Relaxed point defects in Al17O21N3 (P1)

Each is one defect in a periodic cell, named by the atoms that it adds and removes. Nearby atoms may have rearranged, and its site needn't be the most stable one. Unless it was free, the lattice is the bulk crystal's, which may come from another functional.

O in place of one N atom (Al85N14O106, charge +1), relaxed in r2SCAN:
205
Lattice="-8.4942 3.866 8.3703 -8.4179 4.0578 -8.374 -11.3685 -7.9222 -0.0033" pbc="T T T"
O -11.239 2.214 -8.202
Al -16.944 -2.96 -6.974
Al -12.613 1.975 -7.004
Al -9.849 1.986 -7.017
O -18.485 -3.96 -6.933
Al -14.053 -0.851 -6.887
O -15.479 0.169 -6.857
O -9.694 3.963 -6.927
O -12.632 0.165 -6.764
Al -16.854 0.032 -5.613
Al -11.181 0.035 -5.62
O -11.244 2.004 -5.64
O -14.041 2.111 -5.646
O -8.381 2.108 -5.648
O -19.709 -1.994 -5.471
O -14.046 -1.981 -5.464
O -16.971 -1.896 -5.507
Al -8.429 3.983 -5.488
O -18.406 -3.846 -4.185
O -12.745 -3.834 -4.178
O -18.276 -0.027 -4.17
Al -14.142 1.015 -4.162
Al -8.464 1.013 -4.155
O -12.693 4.077 -4.177
Al -16.887 -4.87 -4.121
N -15.41 -3.817 -4.134
Al -23.998 -1.928 -4.145
Al -21.174 -1.935 -4.134
Al -18.347 -1.936 -4.142
Al -15.524 -1.933 -4.138
Al -12.687 -1.935 -4.143
Al -9.853 -1.934 -4.137
N -21.275 -0.04 -4.143
N -15.62 -0.041 -4.138
O -12.622 -0.021 -4.104
N -9.951 -0.037 -4.146
Al -19.791 1.01 -4.15
Al -11.186 3.045 -4.117
Al -16.833 3.051 -4.122
N -15.353 4.093 -4.138
N -9.707 4.089 -4.133
O -19.727 -1.997 -2.798
O -14.052 -1.977 -2.784
O -8.419 -1.991 -2.8
O -22.624 -1.903 -2.847
O -16.971 -1.908 -2.841
O -11.329 -1.873 -2.81
Al -22.577 0.085 -2.765
Al -16.931 0.078 -2.77
Al -11.232 0.071 -2.794
Al -5.611 0.077 -2.76
O -14.01 5.932 -2.801
O -14.152 -5.838 -2.651
Al -19.851 -3.903 -2.657
Al -14.192 -3.909 -2.653
O -16.878 1.977 -2.656
O -5.584 1.98 -2.652
O -19.745 2.086 -2.656
Al -14.136 4.033 -2.662
O -11.285 1.945 -2.626
O -14.061 2.058 -2.634
O -8.455 2.076 -2.646
O -18.409 -4.05 -1.495
O -12.746 -4.044 -1.493
O -18.334 3.875 -1.501
O -12.685 3.906 -1.495
O -15.557 -4.008 -1.405
O -9.896 -4.012 -1.403
Al -16.997 -3.013 -1.398
Al -11.33 -3.022 -1.395
N -23.864 0.115 -1.382
N -18.205 0.114 -1.38
O -12.556 0.09 -1.359
N -6.909 0.111 -1.378
O -15.485 3.903 -1.405
O -9.861 3.9 -1.409
Al -16.924 4.911 -1.397
Al -11.27 4.939 -1.395
Al -12.779 -5.911 -1.287
Al -15.537 -5.842 -1.269
Al -25.366 -0.885 -1.337
Al -19.709 -0.887 -1.334
Al -14.089 -0.907 -1.335
Al -8.406 -0.895 -1.335
O -21.247 0.102 -1.32
O -15.579 0.098 -1.326
O -9.995 0.083 -1.324
O -4.288 0.095 -1.317
Al -18.375 2.018 -1.29
Al -7.066 2.015 -1.287
Al -21.131 2.084 -1.27
Al -15.477 2.079 -1.277
Al -12.712 2.094 -1.285
Al -9.819 2.083 -1.269
O -14.079 1.83 -0.071
O -14.177 -6.035 -0.041
O -11.299 -5.958 0.013
Al -22.624 0.006 -0.004
Al -16.973 0.001 0.001
Al -11.278 -0.001 0.042
Al -5.66 -0.003 -0.003
O -25.43 1.891 -0.044
O -19.768 1.893 -0.039
O -11.276 1.934 -0.004
O -8.48 1.87 -0.042
O -22.55 1.971 0.012
O -16.878 1.963 0.012
O -5.59 1.965 0.015
O -22.596 -1.955 0.113
O -16.938 -1.959 0.109
O -5.636 -1.965 0.115
O -11.303 -1.933 0.094
O -16.884 5.958 0.11
O -19.785 -1.839 0.164
O -14.111 -1.815 0.163
O -8.487 -1.835 0.166
O -14.071 6.085 0.166
Al -21.16 -2.083 1.367
Al -18.402 -2.073 1.359
Al -15.507 -2.08 1.371
Al -12.741 -2.077 1.372
Al -9.849 -2.089 1.372
Al -7.093 -2.073 1.357
O -23.897 -0.085 1.443
O -21.32 -0.089 1.444
O -18.243 -0.085 1.443
O -15.664 -0.093 1.437
O -12.58 -0.08 1.412
O -10.004 -0.09 1.443
O -6.931 -0.093 1.443
O -4.355 -0.097 1.444
Al -19.781 0.91 1.403
Al -14.128 0.905 1.414
Al -8.457 0.906 1.412
Al -2.813 0.903 1.403
Al -15.445 5.841 1.364
Al -12.687 5.854 1.36
Al -16.94 -4.906 1.484
Al -11.291 -4.915 1.486
O -18.369 -3.891 1.512
O -12.714 -3.889 1.511
Al -16.881 3.016 1.482
Al -11.233 3.013 1.488
O -18.309 4.033 1.51
O -12.658 4.029 1.505
O -15.516 -3.888 1.575
O -9.872 -3.893 1.579
O -15.456 4.027 1.575
O -9.808 4.022 1.574
O -19.794 -2.048 2.721
O -14.134 -2.039 2.715
O -8.484 -2.047 2.722
O -22.589 -1.947 2.725
O -16.936 -1.944 2.725
O -11.281 -1.943 2.716
O -14.077 5.877 2.723
Al -19.742 -4.024 2.762
Al -14.089 -4.026 2.763
Al -14.028 3.904 2.764
O -14.206 -5.956 2.866
Al -22.632 -0.07 2.882
Al -16.982 -0.07 2.885
Al -11.316 -0.069 2.891
Al -5.663 -0.069 2.882
O -16.886 1.877 2.899
O -11.227 1.87 2.894
O -5.572 1.873 2.901
O -19.806 1.979 2.875
O -14.149 1.972 2.863
O -8.489 1.967 2.871
N -18.513 -4.098 4.233
O -15.511 -4.081 4.202
Al -17.029 -3.048 4.225
N -18.26 0.048 4.236
O -15.588 0.026 4.183
N -12.598 0.042 4.226
O -9.927 0.022 4.184
Al -15.524 1.933 4.231
Al -12.697 1.932 4.246
Al -9.866 1.933 4.236
Al -7.04 1.933 4.245
O -15.453 3.838 4.204
N -12.799 3.823 4.234
O -9.799 3.836 4.205
Al -11.314 4.873 4.227
Al -19.73 -1.01 4.252
Al -14.075 -1.005 4.254
O -14.154 1.956 5.531
O -8.492 1.952 5.533
Al -19.817 -3.979 5.61
O -11.249 1.867 5.572
O -19.788 -2.076 5.718
O -14.127 -2.074 5.718
O -16.989 -1.97 5.718
Al -17.03 -0.04 5.716
Al -11.372 -0.038 5.718
O -15.583 -0.177 6.874
O -12.733 -0.145 6.966
Al -14.17 0.855 6.975
Al -11.239 2.972 7.04
N -9.739 3.974 6.995
O -18.49 -3.959 7.052
Al -18.372 -1.979 7.102
Al -15.616 -2.038 7.083
Al -8.495 3.863 8.37

N in place of one O atom (Al85N16O104, charge -1), relaxed in r2SCAN:
205
Lattice="-8.4942 3.866 8.3703 -8.4179 4.0578 -8.374 -11.3685 -7.9222 -0.0033" pbc="T T T"
O -11.233 2.221 -8.202
Al -16.943 -2.952 -6.972
Al -12.61 1.976 -7.004
Al -9.85 1.987 -7.011
O -18.483 -3.955 -6.935
Al -14.041 -0.851 -6.888
O -15.464 0.161 -6.854
O -9.692 3.973 -6.929
O -12.618 0.164 -6.792
Al -16.851 0.049 -5.614
Al -11.192 0.035 -5.606
O -11.239 2.013 -5.65
O -14.029 2.108 -5.645
O -8.384 2.114 -5.646
O -19.703 -1.984 -5.478
O -14.044 -1.991 -5.473
O -16.967 -1.891 -5.509
Al -8.426 3.993 -5.491
O -18.402 -3.838 -4.194
O -12.746 -3.843 -4.191
O -18.278 -0.03 -4.159
O -12.618 -0.027 -4.163
O -12.694 4.08 -4.19
Al -16.891 -4.869 -4.12
N -15.414 -3.822 -4.142
Al -24.005 -1.937 -4.143
Al -21.176 -1.936 -4.133
Al -18.344 -1.927 -4.146
Al -15.515 -1.931 -4.129
Al -12.685 -1.931 -4.137
Al -9.859 -1.933 -4.127
N -21.283 -0.052 -4.132
N -15.617 -0.046 -4.135
N -9.965 -0.042 -4.144
Al -19.801 1.003 -4.149
Al -14.135 1.009 -4.148
Al -8.481 1.01 -4.145
Al -16.844 3.056 -4.134
Al -11.18 3.053 -4.12
N -15.361 4.099 -4.14
N -9.702 4.1 -4.143
O -19.724 -1.996 -2.802
O -14.064 -1.996 -2.796
O -8.41 -1.995 -2.804
O -22.633 -1.914 -2.84
O -16.97 -1.91 -2.842
O -11.313 -1.914 -2.844
Al -22.583 0.075 -2.764
Al -16.924 0.081 -2.764
Al -5.615 0.079 -2.758
O -14.017 5.928 -2.799
O -14.153 -5.84 -2.655
Al -19.85 -3.904 -2.66
Al -14.194 -3.904 -2.657
Al -11.26 0.08 -2.75
O -16.893 1.981 -2.656
O -11.238 1.984 -2.662
O -5.581 1.983 -2.653
O -14.094 2.083 -2.651
O -8.433 2.092 -2.659
Al -14.142 4.017 -2.659
O -19.751 2.078 -2.647
O -12.746 -4.055 -1.509
O -18.397 -4.04 -1.506
O -18.349 3.877 -1.477
O -12.697 3.882 -1.502
O -15.556 -4.013 -1.411
O -9.9 -4.018 -1.42
Al -16.988 -3.007 -1.399
Al -11.338 -3.016 -1.396
N -23.869 0.113 -1.38
N -18.211 0.11 -1.378
N -12.54 0.112 -1.361
O -9.928 0.109 -1.357
N -6.9 0.113 -1.38
O -15.503 3.912 -1.407
O -9.842 3.915 -1.413
Al -16.939 4.913 -1.398
Al -11.282 4.907 -1.396
Al -12.778 -5.905 -1.289
Al -15.536 -5.843 -1.271
Al -25.37 -0.89 -1.34
Al -19.712 -0.892 -1.337
Al -14.042 -0.891 -1.321
Al -8.401 -0.892 -1.321
O -21.253 0.094 -1.32
O -15.593 0.094 -1.319
O -4.284 0.1 -1.314
Al -18.378 2.018 -1.292
Al -12.717 2.015 -1.279
Al -7.069 2.018 -1.284
Al -21.131 2.084 -1.278
Al -15.48 2.081 -1.274
Al -9.818 2.079 -1.259
Al -11.37 -7.917 -0.002
O -14.175 -6.034 -0.043
O -11.293 -5.949 0.015
Al -22.626 0.001 -0.007
Al -16.969 -0.002 -0.005
Al -11.278 -0.002 0.039
Al -5.666 -0.001 0.002
O -25.427 1.891 -0.047
O -19.776 1.885 -0.042
O -14.128 1.894 -0.041
O -8.445 1.914 -0.044
O -22.549 1.967 0.008
O -16.899 1.966 0.013
O -11.256 2.01 -0.009
O -5.582 1.969 0.012
O -22.604 -1.962 0.11
O -16.952 -1.965 0.112
O -11.326 -2.008 0.099
O -5.62 -1.966 0.111
O -8.441 -1.901 0.133
O -16.888 5.964 0.112
O -14.149 -1.861 0.163
O -19.792 -1.839 0.165
O -14.076 6.087 0.167
Al -21.164 -2.086 1.367
Al -18.406 -2.072 1.36
Al -15.51 -2.091 1.368
Al -12.747 -2.075 1.362
Al -7.094 -2.075 1.354
Al -9.845 -2.013 1.362
O -23.9 -0.085 1.439
O -21.324 -0.094 1.437
O -18.248 -0.09 1.44
O -15.679 -0.095 1.437
O -12.652 -0.109 1.447
N -10.022 -0.111 1.446
O -6.92 -0.091 1.437
O -4.348 -0.093 1.442
Al -19.782 0.906 1.4
Al -14.137 0.906 1.401
Al -8.513 0.894 1.399
Al -2.814 0.91 1.404
Al -15.451 5.843 1.367
Al -12.691 5.85 1.361
Al -16.956 -4.913 1.484
Al -11.282 -4.884 1.484
O -18.375 -3.886 1.517
O -12.735 -3.905 1.515
Al -16.887 3.016 1.483
Al -11.229 3.007 1.488
O -18.312 4.036 1.515
O -12.657 4.036 1.52
O -15.534 -3.9 1.586
O -9.863 -3.867 1.584
O -15.466 4.035 1.582
O -9.811 4.032 1.589
O -14.159 -2.061 2.728
O -8.451 -2.071 2.739
O -19.797 -2.044 2.722
O -22.594 -1.944 2.724
O -16.943 -1.948 2.724
O -14.083 5.881 2.723
Al -19.745 -4.028 2.767
Al -14.093 -4.025 2.766
O -11.333 -1.983 2.753
Al -11.292 -0.079 2.846
Al -14.032 3.899 2.765
O -14.212 -5.957 2.869
Al -22.632 -0.068 2.88
Al -16.977 -0.071 2.879
Al -5.675 -0.072 2.878
O -16.888 1.876 2.896
O -11.247 1.913 2.929
O -5.577 1.875 2.903
O -19.806 1.969 2.864
O -14.16 1.977 2.864
O -8.483 1.987 2.883
N -18.512 -4.093 4.24
O -15.518 -4.09 4.21
Al -17.028 -3.047 4.222
Al -14.059 -1.004 4.241
N -18.251 0.041 4.227
O -15.582 0.023 4.179
N -12.586 0.046 4.222
O -9.936 0.028 4.244
Al -15.524 1.933 4.23
Al -12.692 1.931 4.235
Al -9.872 1.929 4.229
Al -7.052 1.931 4.237
O -15.46 3.841 4.204
N -12.81 3.831 4.24
O -9.8 3.847 4.216
Al -11.319 4.872 4.225
Al -19.727 -1.006 4.251
O -14.153 1.958 5.53
O -8.497 1.964 5.541
Al -19.821 -3.979 5.61
O -11.253 1.878 5.583
O -19.785 -2.078 5.716
O -14.128 -2.08 5.713
O -16.985 -1.973 5.717
Al -17.028 -0.035 5.714
Al -11.363 -0.038 5.701
O -15.574 -0.184 6.865
O -12.733 -0.147 6.959
Al -14.167 0.857 6.972
Al -11.239 2.977 7.041
N -9.738 3.981 6.999
O -18.489 -3.956 7.055
Al -18.371 -1.973 7.099
Al -15.612 -2.039 7.077
